Relaxed crystal structures

NaBiTi2O6 (P4mm), relaxed in r2SCAN:
{"group": "P4mm", "cell": {"a": 3.846, "c": 7.938}, "sites": [["Bi", "1a", 0, 0, 0], ["Na", "1a", 0, 0, 0.4682], ["Ti", "1b", 0.5, 0.5, 0.2654], ["Ti", "1b", 0.5, 0.5, 0.7499], ["O", "1b", 0.5, 0.5, 0.0273], ["O", "1b", 0.5, 0.5, 0.5292], ["O", "2c", 0.5, 0, 0.2689], ["O", "2c", 0.5, 0, 0.8011]]}

NaBiTi2O6 (P4mm), relaxed in r2SCAN:
{"group": "P4mm", "cell": {"a": 5.359, "c": 4.401}, "sites": [["Bi", "1a", 0, 0, 0], ["Na", "1b", 0.5, 0.5, 0.0298], ["Ti", "2c", 0.5, 0, 0.5889], ["O", "2c", 0.5, 0, 0.1951], ["O", "4d", 0.2429, 0.2429, 0.7]]}

NaTiO(AsO4) (Cc), relaxed in r2SCAN:
{"group": "Cc", "cell": {"a": 6.721, "b": 8.782, "c": 7.183, "beta": 114.48}, "sites": [["Na", "4a", 0, 0.1755, 0.25], ["Ti", "4a", 0.5017, 0.0053, 0.5122], ["As", "4a", 0.001, 0.1819, 0.7458], ["O", "4a", 0.5014, 0.0639, 0.7436], ["O", "4a", 0.1897, 0.0635, 0.9095], ["O", "4a", 0.8103, 0.0656, 0.5782], ["O", "4a", 0.3979, 0.2119, 0.3812], ["O", "4a", 0.6024, 0.2098, 0.1103]]}

NaTiO(AsO4) (Cc), relaxed in PBEsol:
{"group": "Cc", "cell": {"a": 6.727, "b": 8.793, "c": 7.189, "beta": 114.6}, "sites": [["Na", "4a", 0, 0.176, 0.25], ["Ti", "4a", 0.5018, 0.0052, 0.5119], ["As", "4a", 0.0011, 0.1829, 0.746], ["O", "4a", 0.5016, 0.0623, 0.7446], ["O", "4a", 0.1908, 0.0635, 0.9105], ["O", "4a", 0.809, 0.0658, 0.5773], ["O", "4a", 0.3976, 0.2113, 0.3831], ["O", "4a", 0.6027, 0.2092, 0.1088]]}

NaTiVO5 (Cc), relaxed in r2SCAN:
{"group": "Cc", "cell": {"a": 6.827, "b": 8.854, "c": 7.219, "beta": 114.02}, "sites": [["Na", "4a", 0, 0.1776, 0.25], ["Ti", "4a", 0.5016, 0.0057, 0.5113], ["V", "4a", 0.0019, 0.179, 0.7446], ["O", "4a", 0.5017, 0.0634, 0.7426], ["O", "4a", 0.1964, 0.0618, 0.9019], ["O", "4a", 0.8066, 0.0638, 0.5832], ["O", "4a", 0.4053, 0.2098, 0.3828], ["O", "4a", 0.5982, 0.2071, 0.1085]]}

NaTiSbO5 (Cc), relaxed in r2SCAN:
{"group": "Cc", "cell": {"a": 6.839, "b": 9.182, "c": 7.409, "beta": 114.05}, "sites": [["Na", "4a", 0, 0.1846, 0.25], ["Ti", "4a", 0.4994, 0.0077, 0.514], ["Sb", "4a", 0.0003, 0.1913, 0.7431], ["O", "4a", 0.5002, 0.0573, 0.74], ["O", "4a", 0.1968, 0.0627, 0.9208], ["O", "4a", 0.7931, 0.0727, 0.5554], ["O", "4a", 0.3823, 0.201, 0.3891], ["O", "4a", 0.6127, 0.1963, 0.0959]]}

KTiSbO5 (Cc), relaxed in r2SCAN:
{"group": "Cc", "cell": {"a": 7.136, "b": 9.41, "c": 7.523, "beta": 114.58}, "sites": [["K", "4a", 0, 0.1725, 0.25], ["Ti", "4a", 0.5021, 0.0052, 0.5209], ["Sb", "4a", 0.0016, 0.1945, 0.7496], ["O", "4a", 0.5016, 0.0469, 0.7437], ["O", "4a", 0.2071, 0.0727, 0.9182], ["O", "4a", 0.7928, 0.0746, 0.5784], ["O", "4a", 0.4026, 0.1972, 0.4017], ["O", "4a", 0.5974, 0.196, 0.0953]]}

Na2TiTeO6 (R3), relaxed in r2SCAN:
{"group": "R3", "cell": {"a": 5.224, "c": 15.694}, "sites": [["Na", "3a", 0, 0, 0.358], ["Na", "3a", 0, 0, 0.6389], ["Ti", "3a", 0, 0, 0.1568], ["Te", "3a", 0, 0, 0.8417], ["O", "9b", 0.3285, 0.0553, 0.2382], ["O", "9b", 0.6829, 0.9563, 0.7656]]}
